Relaxed structures: amorphous SiO2/HfO2 with an oxide layer of 75% Gd and 25% Y

Each slab has the added oxide between SiO2 below and HfO2 above. Learned potentials melted, quenched and relaxed it. DFT then relaxed only its middle, for up to 12 steps.

A slab (Gd6Hf24O108Si24Y2), relaxed in r2SCAN:
164
Lattice="10.5 0 0 0 10.5 0 0 0 29" pbc="T T F"
O 5.676 0.878 5.052
O 5.989 3.707 5.184
O 4.788 8.552 5.268
O 7.83 5.786 5.46
O 5.156 6.067 5.814
Si 5.959 2.256 5.934
O -0.001 6.681 5.907
O 2.629 6.923 5.946
Si 5.198 10.013 5.871
Si 6.423 5.077 5.96
Si 4.192 7.309 6.174
O 2.158 2.069 6.328
O 1.403 4.589 6.324
Si 8.938 6.659 6.314
O 8.448 8.192 6.307
O 8.978 0.225 6.542
O 3.774 10.405 6.54
O 7.445 2.252 6.557
Si 1.363 6.176 6.647
O 10.113 2.678 6.85
O 6.44 9.789 6.892
O 4.737 2.256 7.034
Si 1.163 3.161 7.01
Si 3.377 1.341 7.124
Si 8.029 9.513 7.1
Si 8.837 1.728 7.155
O 6.666 4.734 7.554
O 8.926 6.031 7.825
O 4.245 7.67 7.771
O 1.363 6.406 8.274
O 6.693 7.176 8.395
Si 7.486 5.762 8.508
O 2.813 1.052 8.621
O 1.645 3.34 8.566
O 8.263 9.516 8.71
O 8.643 1.626 8.762
Si 5.213 7.354 9.012
Si 1.337 5.032 9.223
Si 8.107 0.352 9.649
O 4.844 5.844 9.648
O 7.83 5.042 9.949
O 10.406 5.173 9.884
O 6.526 0.646 9.959
Si 3.001 1.866 9.991
O 3.885 3.259 10.024
O 5.155 8.421 10.182
O 2.401 5.273 10.385
Si 3.959 4.832 10.556
Si 9.184 4.733 10.813
O 1.635 1.939 10.88
O 8.864 0.187 11.041
O 4.016 0.988 10.972
O 9.665 3.22 11.229
Si 5.608 0.666 11.276
Si 4.926 8.432 11.838
Si 0.491 2.547 11.927
O 0.58 9.509 11.99
O 4.269 4.72 12.127
O 3.377 8.477 12.15
O 5.984 1.943 12.218
O 9.162 5.592 12.21
O 5.68 9.871 12.203
Si 9.811 10.374 12.34
O 5.712 7.269 12.588
O 1.45 3.534 12.778
O 10.36 1.386 12.864
Gd 3.536 2.532 12.859
O 7.239 4.087 12.989
Si 6.572 2.718 13.538
Si 8.377 5.085 13.617
Gd 1.871 8.915 13.604
O 8.995 9.924 13.65
Gd 0.824 5.508 13.785
O 2.889 0.785 13.88
Gd 5.178 5.725 13.942
O 0.118 7.491 14.129
O 5.187 3.174 14.262
O 7.537 6.232 14.379
O 2.886 6.666 14.379
O 7.458 1.841 14.532
O 9.521 4.391 14.473
Y 8.715 8.103 14.892
Gd 9.513 1.014 15.452
O 0.875 10.04 15.513
Hf 2.487 0.843 15.81
Y 5.829 0.801 15.834
O 1.375 5.221 15.906
Si 2.763 6.129 15.938
O 4.146 9.843 15.9
O 7.606 9.803 15.927
O 1.001 2.274 15.973
O 4.127 5.237 16.049
O 3.824 2.191 16.459
O 2.65 7.305 17.082
O 9.239 7.834 17.187
Hf 0.618 3.752 17.328
O 9.274 2.508 17.352
O 6.252 2.483 17.456
Hf 4.454 3.794 17.621
O 9.469 5.006 17.615
O 5.991 7.901 17.581
Gd 0.687 9.022 17.619
O 9.46 10.453 17.61
O 6.178 5.017 17.669
O 2.526 10.375 17.718
Hf 4.305 9.047 17.843
O 5.919 10.389 17.808
Hf 7.714 9.085 17.9
O 2.507 4.422 17.962
Hf 7.805 3.792 18.053
O 0.907 2.299 18.824
Hf 9.579 1.223 19.127
O 4.22 2.313 19.145
Hf 2.463 6.133 19.145
Hf 9.532 6.393 19.1
Hf 5.972 6.463 19.109
O 0.805 7.406 19.085
Hf 6.032 1.279 19.229
O 4.097 7.498 19.201
Hf 2.53 1.147 19.262
O 7.801 7.537 19.311
O 7.81 2.362 19.485
O 4.37 5.024 19.542
O 0.679 5.005 19.628
O 7.804 5.044 19.641
O 4.237 10.264 19.624
O 7.772 10.328 19.58
O 0.727 10.373 19.631
O 2.511 0.946 21.249
O 6.011 0.949 21.25
O 9.503 0.951 21.25
O 2.512 6.196 21.248
O 6.01 6.199 21.248
O 9.503 6.2 21.249
O 2.516 3.67 21.44
O 6.016 3.672 21.446
O 9.515 3.674 21.446
O 2.516 8.92 21.441
O 6.016 8.923 21.446
O 9.514 8.925 21.446
Hf 0.765 4.786 21.732
Hf 4.265 4.787 21.733
Hf 7.764 4.79 21.735
Hf 0.766 10.036 21.733
Hf 4.267 10.037 21.734
Hf 7.764 10.04 21.737
Hf 2.516 2.201 22.832
Hf 6.015 2.202 22.835
Hf 9.514 2.204 22.835
Hf 2.516 7.45 22.831
Hf 6.016 7.45 22.834
Hf 9.514 7.453 22.834
O 0.762 0.907 23.202
O 4.266 0.907 23.205
O 7.761 0.91 23.21
O 0.762 6.157 23.2
O 4.265 6.156 23.204
O 7.76 6.16 23.207
O 0.768 3.348 23.259
O 4.263 3.349 23.259
O 7.766 3.352 23.261
O 0.768 8.598 23.258
O 4.265 8.598 23.26
O 7.767 8.601 23.262

A slab (Gd6Hf24O108Si24Y2), relaxed in r2SCAN:
164
Lattice="10.5 0 0 0 10.5 0 0 0 29" pbc="T T F"
O 8.543 4.627 5.239
O 1.223 1.496 5.27
O 0.797 4.043 5.263
O 10.306 6.548 5.261
O 5.775 4.204 5.5
O 3.434 2.932 5.554
O 0.224 9.252 5.598
Si 10.056 5 5.743
Si 1.808 2.898 5.879
Si 1.114 0.074 6.051
Si 7.151 4.893 6.063
O 6.842 6.506 6.095
O 2.092 7.518 6.091
Si 0.482 7.724 6.143
O 2.669 10.062 6.104
O 4.549 8.046 6.401
Si 4.738 3.371 6.457
Si 3.081 8.616 6.739
Si 5.918 7.465 7.032
O 5.706 2.26 7.227
O 0.391 0.531 7.419
O 10.038 4.964 7.374
O 1.788 3.089 7.516
O 7.397 4.171 7.509
O 6.677 8.809 7.514
O 8.363 1.619 7.604
O 4.088 4.281 7.653
O 0.072 7.45 7.718
Si 7.131 2.637 7.994
Si 9.507 0.617 8.227
O 5.611 6.534 8.324
O 2.691 8.867 8.304
O 8.942 9.605 8.331
Si 2.647 4.184 8.389
O 1.87 5.605 8.378
Si 0.286 5.98 8.399
Si 7.537 9.067 8.859
O 10.117 1.163 9.646
O 7.008 2.654 9.582
Si 6.412 6.363 9.734
O 7.349 7.694 9.746
O 2.906 3.938 9.928
O 10.263 5.925 9.927
Si 2.797 9.178 9.873
O 6.854 10.15 9.912
O 7.497 5.184 10.004
O 4.215 9.918 10.154
O 1.485 9.996 10.343
Si 7.684 3.712 10.601
Si 0.836 0.913 10.717
O 2.752 7.821 10.726
O 2.17 1.821 10.944
O 5.265 6.084 10.861
Si 5.569 10.198 10.977
O 9.133 3.177 11.06
O 9.507 8.096 11.223
Si 2.526 3.365 11.375
Si 10.028 6.604 11.422
O 5.457 1.208 11.598
O 6.78 3.538 11.955
O 10.475 1.056 12.12
O 3.915 3.946 12.189
Si 4.583 5.473 12.197
O 0.991 6.675 12.225
O 5.892 9.226 12.232
O 1.336 3.846 12.269
Si 2.33 7.592 12.281
Si 9.335 2.202 12.382
O 7.928 1.25 12.48
O 9.217 5.708 12.524
Gd 8.355 9.261 12.542
Si 6.445 2.023 12.569
O 3.496 6.544 12.798
O 2.452 8.867 13.232
O 5.553 5.52 13.479
O 9.381 3.083 13.703
O 7.484 7.686 13.938
O 5.993 2.391 14.036
Gd 0.498 4.869 13.977
O 9.889 9.22 13.977
Gd 7.626 4.662 14.061
Y 5.431 8.032 14.112
Gd 4.479 3.774 14.869
Y 1.268 9.765 14.893
O 0.964 6.851 14.994
Gd 9.265 7.471 15.262
O 9.209 5.166 15.439
O 2.115 1.298 15.531
O 2.234 4.46 15.588
O 6.14 4.679 15.805
O 5.641 9.069 15.946
O 2.484 8.624 16.369
Hf 2.063 6.592 16.612
O 9.913 8.91 16.645
Hf 2.201 2.756 16.793
O 4.26 3.197 17.01
O 0.327 2.703 17.428
O 3.88 5.975 17.505
Gd 9.255 4.268 17.637
O 0.531 5.836 17.621
O 7.361 3.102 17.691
O 7.56 0.428 17.801
O 4.062 0.474 17.772
Hf 5.847 4.395 17.782
O 7.498 5.761 17.804
Hf 5.803 9.748 17.762
O 0.655 0.042 18.126
Hf 2.535 9.646 18.173
Hf 9.124 9.607 18.264
O 7.258 8.506 18.46
O 2.006 7.762 18.715
O 4.393 8.599 18.758
O 2.346 2.553 18.911
Hf 0.448 1.693 19.302
Hf 7.47 1.835 19.309
Hf 3.899 6.761 19.346
Hf 4.114 1.692 19.431
O 5.631 3.006 19.438
Hf 7.697 6.823 19.401
O 9.531 7.982 19.381
O 9.265 2.792 19.464
Hf 0.519 6.61 19.478
O 5.738 5.848 19.702
O 5.81 0.413 19.811
O 9.3 5.506 19.84
O 2.467 0.214 19.938
O 9.267 0.346 19.887
O 2.292 5.605 19.955
O 0.539 1.532 21.513
O 4.045 1.528 21.507
O 7.55 1.528 21.508
O 0.548 6.784 21.521
O 4.054 6.783 21.513
O 7.549 6.781 21.517
O 0.546 4.258 21.711
O 4.049 4.255 21.698
O 7.548 4.254 21.707
O 0.544 9.503 21.713
O 4.045 9.503 21.706
O 7.548 9.501 21.709
Hf 2.295 0.12 21.996
Hf 5.797 0.117 21.99
Hf 9.295 0.121 21.997
Hf 2.299 5.374 21.997
Hf 5.799 5.372 21.995
Hf 9.296 5.373 22.003
Hf 0.545 2.785 23.097
Hf 4.047 2.785 23.089
Hf 7.546 2.781 23.094
Hf 0.546 8.037 23.107
Hf 4.048 8.034 23.1
Hf 7.546 8.033 23.103
O 2.295 1.493 23.464
O 5.798 1.489 23.459
O 9.292 1.49 23.47
O 2.3 3.933 23.519
O 5.794 3.931 23.52
O 9.294 3.932 23.527
O 2.305 6.742 23.472
O 5.798 6.739 23.473
O 9.296 6.741 23.479
O 2.296 9.185 23.527
O 5.796 9.183 23.523
O 9.294 9.184 23.531

A slab (Gd6Hf24O108Si24Y2), relaxed in r2SCAN:
164
Lattice="10.5 0 0 0 10.5 0 0 0 29" pbc="T T F"
O 5.078 5.465 5.128
O 4.267 8.167 5.074
O 4.216 2.88 5.203
O 3.462 0.288 5.317
O 9.48 2.924 5.514
O 1.594 2.156 5.596
O 6.843 3.628 5.567
O 1.657 8.867 5.713
Si 5.261 3.991 5.828
Si 5.203 6.975 5.753
Si 3.259 9.254 5.824
O 10.28 0.239 5.949
Si 3.172 1.799 5.873
O 6.788 7.422 5.856
O 8.656 5.58 6.037
Si 0.085 1.847 6.146
Si 8.335 3.964 6.141
O 9.494 8.159 6.085
Si 0.212 9.227 6.437
Si 8.275 7.118 6.517
O 4.516 6.729 7.193
O 4.916 3.97 7.44
O 3.715 9.208 7.395
O 3.427 1.845 7.484
O 0.013 2.103 7.747
O 8.313 3.641 7.722
O 8.092 7.309 8.138
O 0.502 9.185 8.055
Si 3.869 7.798 8.193
Si 4.4 2.756 8.413
Si 9.313 2.744 8.615
O 2.362 7.375 8.621
O 5.733 1.923 8.808
Si 1.009 8.061 9.16
O 10.373 6.899 9.293
O 4.87 7.998 9.434
O 8.286 1.777 9.456
Si 8.788 7.08 9.552
O 3.597 3.2 9.709
O 10.074 3.681 9.73
Si 6.757 1.669 10.036
O 3.946 5.724 10.22
O 8.078 5.776 10.233
O 8.561 8.353 10.567
O 1.258 8.618 10.663
O 6.642 0.259 10.823
Si 3.346 4.351 10.798
Si 4.61 7.105 10.75
O 1.778 4.44 11.073
O 6.287 2.702 11.22
Si 0.286 3.776 11.197
O 5.979 6.768 11.504
Si 7.328 5.913 11.656
O 3.624 7.89 11.695
O 0.329 2.288 11.826
O 4.225 4.042 12.144
Si 2.166 8.452 12.086
Si 8.482 8.377 12.206
Si 6.959 0.242 12.439
O 10.033 4.653 12.357
Y 0.239 0.227 12.515
Si 5.757 3.548 12.498
O 7.013 4.624 12.528
O 8.301 6.801 12.598
O 2.159 9.951 12.615
O 8.342 1.022 12.741
O 7.195 9.15 12.806
O 9.816 8.754 12.965
O 1.619 7.408 13.207
O 5.662 0.699 13.29
Gd 9.508 2.767 13.793
Y 10.228 6.36 13.888
O 5.673 3.293 14.063
O 4.293 9.079 14.133
Si 4.642 0.099 14.457
O 0.358 1.124 14.478
O 3.535 1.272 14.81
O 9.963 4.487 15.157
O 7.955 2.602 15.314
O 8.159 6.579 15.268
Gd 2.917 7.813 15.274
Gd 3.947 3.541 15.357
O 1.579 5.849 15.38
Gd 7.142 4.67 15.801
Gd 6.903 8.31 15.797
O 5.616 10.456 15.811
O 1.679 3.208 15.866
Hf 1.698 1.026 15.974
Si 0.817 4.59 16.089
O 2.37 9.703 16.13
O 4.965 5.313 16.155
O 8.302 9.999 16.205
Hf 7.136 1.209 16.344
O 4.814 7.838 16.608
O 5.51 2.568 16.854
O 0.416 0.742 17.507
O 0.331 4.988 17.6
O 7.995 4.848 17.832
O 3.006 1.365 17.85
O 2.955 4.48 17.915
O 2.595 7.672 17.858
O 7.833 7.895 17.879
O 10.392 8.096 17.921
Gd 4.025 9.595 17.913
O 8.205 1.226 18.005
Hf 4.171 6.295 17.983
Hf 9.491 9.935 18.051
Hf 9.341 6.379 18.29
Hf 4.269 3.006 18.511
O 5.303 4.84 18.872
O 5.994 10.111 18.86
O 5.113 7.599 19.166
Hf 1.55 1.127 19.436
O 0.6 2.833 19.488
Hf 1.516 4.597 19.475
Hf 1.468 8.048 19.493
Hf 7.086 4.381 19.581
Hf 6.845 8.266 19.558
O 0.395 9.906 19.617
Hf 7.133 1.107 19.65
O 5.809 2.565 19.655
O 0.252 6.283 19.743
O 2.9 9.733 19.876
O 8.291 9.814 19.949
O 2.858 6.244 19.967
O 8.01 6.324 19.961
O 3.032 2.801 20.061
O 8.257 2.83 20.092
O 1.778 1.057 21.648
O 7.028 1.054 21.648
O 1.778 4.555 21.649
O 7.025 4.556 21.65
O 1.778 8.056 21.647
O 7.028 8.052 21.647
O 4.306 1.056 21.849
O 9.558 1.053 21.848
O 4.306 4.559 21.848
O 9.556 4.55 21.849
O 4.307 8.056 21.846
O 9.556 8.053 21.845
Hf 3.195 2.807 22.132
Hf 8.445 2.802 22.134
Hf 3.194 6.308 22.133
Hf 8.445 6.303 22.132
Hf 3.195 9.805 22.133
Hf 8.446 9.804 22.132
Hf 0.534 1.052 23.235
Hf 5.781 1.054 23.235
Hf 0.531 4.551 23.235
Hf 5.78 4.556 23.236
Hf 0.531 8.052 23.234
Hf 5.783 8.054 23.234
O 1.829 2.803 23.606
O 7.076 2.804 23.604
O 1.829 6.306 23.606
O 7.08 6.307 23.607
O 1.829 9.804 23.606
O 7.078 9.807 23.604
O 4.635 2.808 23.661
O 9.888 2.801 23.66
O 4.638 6.308 23.66
O 9.889 6.302 23.657
O 4.637 9.805 23.659
O 9.888 9.802 23.659

A slab (Gd6Hf24O108Si24Y2), relaxed in r2SCAN:
164
Lattice="10.5 0 0 0 10.5 0 0 0 29" pbc="T T F"
O 6.141 0.869 5.083
O 4.824 8.987 5.204
O 6.362 3.542 5.31
O 5.346 5.989 5.261
O 8.602 1.873 5.37
O 3.577 0.885 5.703
Si 7.016 2.098 5.71
Si 4.957 0.007 5.811
O 0.947 1.643 5.844
O 10.083 3.88 5.833
O 1.465 5.712 5.937
O 9.335 6.486 5.894
Si 5.143 7.518 5.871
Si 9.977 2.309 6.179
Si 5.979 4.816 6.239
Si 10.425 5.354 6.389
O 6.708 7.78 6.351
Si 2.174 0.802 6.524
O 1.809 9.721 6.496
O 3.753 7.246 6.734
Si 7.979 6.825 6.769
O 7.331 5.355 6.959
Si 2.366 6.455 7.088
O 6.782 2.084 7.323
O 5.356 10.391 7.409
O 5.014 4.557 7.52
O 1.222 7.476 7.633
O 9.706 1.882 7.725
Si 1.21 9.049 7.843
O 10.347 5.186 8.005
O 2.41 1.189 8.12
O 8.545 7.534 8.089
O 10.334 9.829 8.118
Si 6.513 0.741 8.18
O 2.702 5.34 8.215
O 7.905 10.429 8.198
Si 9.359 0.531 8.559
Si 4.13 4.897 8.836
O 2.059 9.431 9.21
Si 2.732 0.386 9.524
O 3.646 3.499 9.517
O 6.138 1.41 9.601
Si 10.153 4.816 9.587
Si 8.689 7.317 9.698
O 4.871 5.802 9.935
O 0.979 4.001 10.017
O 7.285 6.648 10.09
O 4.183 10.413 10.119
O 9.21 0.709 10.172
O 8.9 3.96 10.249
O 9.912 6.337 10.157
Si 2.327 3.208 10.428
O 2.16 1.571 10.506
O 8.886 8.673 10.524
Si 5.503 0.6 10.839
Si 6.12 6.014 10.971
Si 8.459 10.103 11.144
O 6.742 10.027 11.21
O 6.675 4.599 11.635
Si 8.125 3.742 11.695
O 2.732 3.712 11.904
O 5.008 1.203 12.214
O 7.802 2.258 12.224
O 5.704 6.926 12.226
O 8.95 10.289 12.653
O 9.021 4.484 12.874
O 2.42 0.665 13.115
Hf 3.458 2.354 13.138
Y 5.284 8.896 13.221
Hf 8.072 1.025 13.922
Gd 5.71 5.332 14.119
O 3.646 6.093 14.18
O 4.933 3.178 14.259
O 3.475 9.102 14.347
Gd 1.623 5.301 14.377
O 6.642 10.16 14.392
O 2.295 3.252 14.492
Si 8.871 4.264 14.518
Si 2.358 10.313 14.472
O 0.851 9.699 14.718
O 8.618 2.699 14.814
O 5.949 7.727 14.979
O 7.701 5.199 15.135
O 10.161 4.829 15.309
O 9.33 7.938 15.623
O 8.73 0.099 15.703
O 2.802 0.777 15.697
O 1.46 7.421 15.664
Si 0.347 8.593 15.822
Hf 7.508 8.779 15.766
Gd 3.723 7.383 15.943
Y 3.727 3.392 16.087
O 5.138 5.195 16.377
O 2.36 5.059 16.525
Gd 9.073 5.76 17.137
O 0.275 9.47 17.246
O 7.258 9.599 17.545
O 7.221 7.162 17.606
O 3.875 9.309 17.606
Hf 9.021 0.48 17.671
Gd 2.081 0.361 17.773
O 3.851 1.95 17.808
O 0.167 1.621 17.887
O 7.393 1.708 17.897
O 0.269 7.016 17.979
Gd 5.499 0.355 18.066
Hf 5.814 5.718 18.167
O 3.779 6.675 18.156
Hf 1.75 5.691 18.303
O 0.006 4.492 18.38
O 7.577 4.611 18.379
O 5.288 4.122 19.243
O 9.084 9.656 19.276
Hf 0.394 2.891 19.434
Hf 7.199 2.975 19.427
O 2.254 4.124 19.419
Hf 3.764 8.281 19.413
Hf 7.35 8.32 19.407
Hf 0.218 8.35 19.441
O 2 9.368 19.452
Hf 3.777 2.88 19.577
O 5.561 9.386 19.641
O 2.054 1.654 19.901
O 5.559 1.704 19.943
O 9.035 2.141 19.927
O 5.722 6.908 19.884
O 1.98 6.931 19.971
O 8.98 7.146 19.957
O 0.296 2.922 21.58
O 3.79 2.924 21.578
O 7.298 2.921 21.577
O 0.295 8.171 21.575
O 3.79 8.174 21.575
O 7.298 8.172 21.572
O 0.299 0.395 21.769
O 3.798 0.399 21.769
O 7.299 0.396 21.77
O 0.301 5.643 21.77
O 3.798 5.647 21.77
O 7.3 5.645 21.764
Hf 2.048 1.516 22.062
Hf 5.55 1.513 22.061
Hf 9.05 1.513 22.062
Hf 2.048 6.764 22.061
Hf 5.55 6.763 22.056
Hf 9.051 6.762 22.057
Hf 0.299 4.178 23.164
Hf 3.798 4.181 23.161
Hf 7.3 4.179 23.157
Hf 0.298 9.427 23.159
Hf 3.798 9.43 23.159
Hf 7.299 9.426 23.157
O 2.047 2.888 23.534
O 5.548 2.889 23.529
O 9.049 2.886 23.532
O 2.046 8.138 23.53
O 5.549 8.137 23.524
O 9.048 8.135 23.527
O 2.05 0.08 23.588
O 5.548 0.077 23.587
O 9.049 0.076 23.589
O 2.051 5.33 23.591
O 5.552 5.329 23.584
O 9.048 5.329 23.586

A slab (Gd6Hf24O108Si24Y2), relaxed in r2SCAN:
164
Lattice="10.5 0 0 0 10.5 0 0 0 29" pbc="T T F"
O 1.266 4.502 5.174
O 0.423 7.21 5.283
O 9.204 5.132 5.351
O 2.024 1.841 5.5
O 6.231 4.824 5.539
O 7.524 7.031 5.608
O 1.295 9.807 5.568
Si 0.225 5.643 5.739
O 9.134 9.117 5.723
O 6.347 9.361 5.689
O 3.734 3.728 5.883
Si 7.704 5.474 5.946
Si 2.143 3.384 6.003
Si 0.193 8.676 6.008
O 3.873 10.435 6.091
Si 2.305 0.413 6.233
Si 7.675 8.526 6.17
Si 4.957 4.532 6.568
Si 5.14 9.681 6.764
O 4.251 5.845 7.206
O 0.579 5.734 7.333
O 1.551 3.405 7.545
O 7.866 5.01 7.494
O 4.654 8.32 7.504
O 0.396 8.59 7.599
O 2.048 0.667 7.817
O 5.615 3.677 7.785
O 7.579 8.41 7.795
O 5.914 10.472 7.966
O 7.849 2.363 8.234
Si 7.139 3.821 8.314
Si 4.088 7.032 8.294
Si 1.022 4.642 8.457
O 2.556 7.418 8.644
Si 7.001 9.549 8.789
Si 1.189 8.236 8.947
O 8.187 0.028 9.296
O 10.231 4.1 9.274
Si 1.942 0.592 9.374
O 5.049 6.624 9.508
O 2.227 4.757 9.573
O 1.415 9.635 9.721
Si 7.911 1.564 9.753
O 0.999 1.791 9.867
O 7.078 4.271 9.891
O 3.385 0.759 10.036
O 6.232 8.922 10.041
O 0.432 7.466 10.174
Si 10.494 2.923 10.364
Si 5.902 7.476 10.591
O 9.12 2.179 10.659
O 6.678 1.517 10.838
O 7.261 6.696 11.013
Si 2.473 4.159 11.082
Si 7.166 5.044 11.332
O 3.409 2.885 11.414
O 0.896 3.719 11.548
Si 3.389 1.247 11.582
O 4.876 7.53 11.848
Si 0.583 7.983 11.772
O 3.08 5.383 11.912
O 5.692 5.028 12.115
O 10.297 9.415 12.133
O 4.669 0.42 12.176
O 8.388 4.586 12.214
Si 6.313 0.728 12.255
O 2.077 8.138 12.307
O 2.149 0.749 12.461
Si 4.459 6.03 12.479
O 7.147 9.896 12.475
O 10.174 6.893 12.599
Y 10.233 4.802 13.322
Gd 8.487 8.368 13.263
Hf 0.482 0.247 13.586
O 6.291 1.639 13.615
Gd 3.604 8.953 13.598
O 4.182 6.572 13.944
O 10.164 1.952 14.007
O 1.556 5.568 14.799
O 7.521 7.474 14.932
O 9.803 9.546 14.883
O 5.27 9.928 14.95
O 1.868 10.06 14.899
Si 6.02 0.937 15.089
O 9.264 4.924 15.213
O 7.486 0.656 15.726
Hf 3.263 6.152 15.743
O 3.347 8.162 15.828
O 4.852 1.595 16.04
Gd 9.048 2.387 15.995
O 7.025 3.349 16.056
Gd 7.185 5.575 16.125
O 4.826 5.07 16.161
Hf 0.324 5.425 16.44
Gd 7.659 9.04 16.526
Hf 0.696 9.43 16.495
O 0.582 3.453 16.551
O 10.425 7.566 16.73
Hf 4.124 9.767 16.814
O 10.292 0.6 17.129
Hf 5.322 3.249 17.243
O 2.159 5.848 17.442
O 2.537 0.267 17.526
O 6.852 7.218 17.691
O 5.908 9.881 17.678
Y 1.605 2.289 17.999
O 9.499 5.34 17.999
O 3.451 3.567 18.262
O 6.455 4.641 18.253
O 3.72 8.713 18.495
O 8.624 9.322 18.508
O 6.065 2.045 18.557
O 9.431 2.447 18.639
O 0.76 9.185 18.734
Gd 9.785 7.451 18.989
Hf 9.694 0.4 19.154
Hf 2.616 5.144 19.334
Hf 6.267 6.203 19.253
Hf 6.127 0.366 19.378
O 1.076 3.783 19.526
Hf 2.556 9.892 19.488
Hf 9.673 4.158 19.558
O 1.056 0.953 19.887
O 4.332 6.118 19.89
O 4.23 0.621 19.956
O 7.953 0.859 20.044
O 8.111 6.15 20.012
O 0.961 6.289 19.953
O 2.679 4.869 21.562
O 6.182 4.86 21.566
O 9.678 4.864 21.563
O 2.674 10.115 21.562
O 6.18 10.111 21.568
O 9.67 10.114 21.566
O 2.677 7.391 21.748
O 2.679 2.139 21.764
O 6.179 2.136 21.771
O 9.677 2.139 21.766
O 6.176 7.385 21.756
O 9.674 7.388 21.752
Hf 0.925 6.274 22.041
Hf 4.425 6.272 22.046
Hf 7.926 6.269 22.046
Hf 0.926 1.025 22.052
Hf 4.427 1.025 22.058
Hf 7.928 1.022 22.059
Hf 2.679 3.611 23.148
Hf 2.675 8.855 23.142
Hf 6.177 8.852 23.146
Hf 9.675 8.853 23.145
Hf 6.181 3.607 23.153
Hf 9.681 3.61 23.15
O 0.928 4.899 23.514
O 4.426 4.898 23.518
O 7.931 4.897 23.521
O 0.922 10.144 23.517
O 4.422 10.143 23.52
O 7.924 10.141 23.526
O 0.93 2.459 23.579
O 4.428 2.458 23.585
O 7.93 2.456 23.587
O 0.927 7.703 23.568
O 4.423 7.703 23.572
O 7.926 7.701 23.573

A slab (Gd6Hf24O108Si24Y2), relaxed in r2SCAN:
164
Lattice="10.5 0 0 0 10.5 0 0 0 29" pbc="T T F"
O 4.432 2.27 5.065
O 1.666 3.479 5.182
O 6.175 0.134 5.35
O 9.395 3.806 5.409
O 7.003 2.709 5.483
O 8.606 9.774 5.734
Si 5.783 1.675 5.792
Si 3.135 2.977 5.798
O 7.207 5.324 6.025
O 6.801 7.912 6.007
Si 0.353 3.848 6.133
Si 7.929 3.869 6.136
O 0.163 8.031 6.057
Si 7.053 9.508 6.176
O 0.58 0.2 6.29
O 3.737 4.37 6.363
O 2.503 6.864 6.51
Si 10.016 9.482 6.473
O 0.433 5.36 6.75
O 2.725 1.775 6.803
Si 6.63 6.561 6.912
Si 0.928 6.899 6.963
Si 3.577 5.791 7.109
O 5.041 6.431 7.2
Si 1.262 1.297 7.293
O 0.365 2.667 7.28
O 5.627 1.62 7.426
O 8.175 3.65 7.722
O 6.676 9.743 7.749
O 9.646 9.429 8.041
O 7.392 6.573 8.356
Si 6.426 0.661 8.484
O 2.892 5.455 8.54
O 0.65 7.372 8.518
O 1.536 0.612 8.722
O 7.923 1.244 8.747
Si 8.202 2.798 9.069
Si 10.138 8.443 9.22
O 9.695 2.894 9.658
O 5.586 0.502 9.821
Si 8.16 6.359 9.767
O 9.461 5.371 9.946
O 6.99 3.407 9.966
O 8.905 7.786 10.05
Si 2.987 5.028 10.086
O 1.556 4.176 10.204
Si 1.224 0.263 10.31
Si 10.424 4.128 10.421
O 4.517 4.404 10.356
O 0.342 9.354 10.372
Si 6.1 4.441 10.847
O 6.941 5.904 10.761
O 2.864 6.229 11.126
O 2.606 10.487 11.053
O 0.27 1.161 11.289
Si 5.983 0.059 11.354
O 7.416 9.876 11.415
O 4.875 9.45 11.791
O 10.228 3.764 11.984
O 5.868 1.378 12.273
Si 3.365 9.714 12.296
O 6.289 4.139 12.405
Gd 9.223 9.783 12.433
Si 10.177 2.215 12.522
O 2.687 8.276 12.59
Si 3.117 6.709 12.668
O 8.667 1.678 12.751
O 4.664 6.439 13.179
O 3.316 0.112 13.606
Hf 6.704 2.535 13.636
O 8.486 7.861 13.593
O 0.687 1.994 13.725
Gd 7.023 6.077 13.746
O 2.316 5.875 13.772
Gd 2.822 2.346 14.124
O 8.271 4.413 14.461
O 9.854 9.782 14.596
O 5.208 1.682 14.888
O 5.703 4.115 14.956
Si 9.167 8.348 15.039
Hf 4.192 5.663 15.101
O 7.735 2.081 15.312
O 3.007 4.079 15.405
O 5.98 6.779 15.522
Si 8.591 3.452 15.743
O 10.17 7.217 15.653
Gd 4.056 10.442 15.788
O 2.381 1.286 15.873
O 10.154 3.335 16.017
Gd 1.15 5.361 15.962
O 3.056 6.849 16.153
O 8.044 8.652 16.188
Y 0.173 0.96 16.291
Hf 5.831 2.824 16.563
O 7.707 3.628 17.149
Hf 6.521 7.748 17.297
O 4.716 8.93 17.27
O 0.769 9.674 17.409
O 4.679 1.339 17.512
O 4.692 3.898 17.747
O 1.657 4.175 17.791
O 8.652 1.025 17.871
O 8.119 6.646 17.875
Y 10.044 7.901 17.907
O 1.304 6.66 17.971
O 4.983 6.514 18.088
Hf 3.224 7.552 18.093
O 1.215 1.604 18.17
Hf 2.939 2.669 18.308
O 6.896 9.155 18.814
Hf 8.402 2.646 19.08
O 2.856 9.249 19.128
O 9.708 4.135 19.238
Hf 1.239 0.005 19.332
Gd 4.888 10.399 19.288
O 6.867 4.036 19.518
Hf 4.987 5.059 19.513
Hf 1.301 5.213 19.464
Hf 8.347 10.317 19.533
Hf 8.257 5.611 19.558
O 10.035 9.304 19.611
O 3.119 3.984 19.808
O 3.075 1.283 19.876
O 6.846 1.297 19.91
O 3.06 6.489 19.859
O 10.081 6.546 19.944
O 9.815 1.412 20.045
O 6.497 6.496 20.07
O 1.313 0.094 21.598
O 4.814 0.098 21.598
O 8.321 0.094 21.599
O 1.312 5.344 21.599
O 4.811 5.347 21.597
O 8.321 5.346 21.599
O 1.313 2.623 21.794
O 4.809 2.625 21.791
O 8.31 2.623 21.796
O 1.309 7.872 21.798
O 4.809 7.874 21.794
O 8.306 7.872 21.797
Hf 3.06 1.511 22.081
Hf 6.559 1.513 22.083
Hf 10.061 1.509 22.082
Hf 3.058 6.762 22.083
Hf 6.557 6.761 22.084
Hf 10.058 6.76 22.084
Hf 1.312 4.096 23.183
Hf 4.81 4.097 23.182
Hf 8.313 4.096 23.183
Hf 1.31 9.347 23.184
Hf 4.81 9.347 23.183
Hf 8.31 9.346 23.183
O 3.06 0.142 23.554
O 6.562 0.141 23.553
O 10.062 0.14 23.556
O 3.062 2.95 23.608
O 6.558 2.951 23.607
O 10.062 2.95 23.605
O 3.06 5.392 23.556
O 6.561 5.39 23.553
O 10.062 5.391 23.558
O 3.061 8.202 23.609
O 6.556 8.2 23.611
O 10.057 8.2 23.608
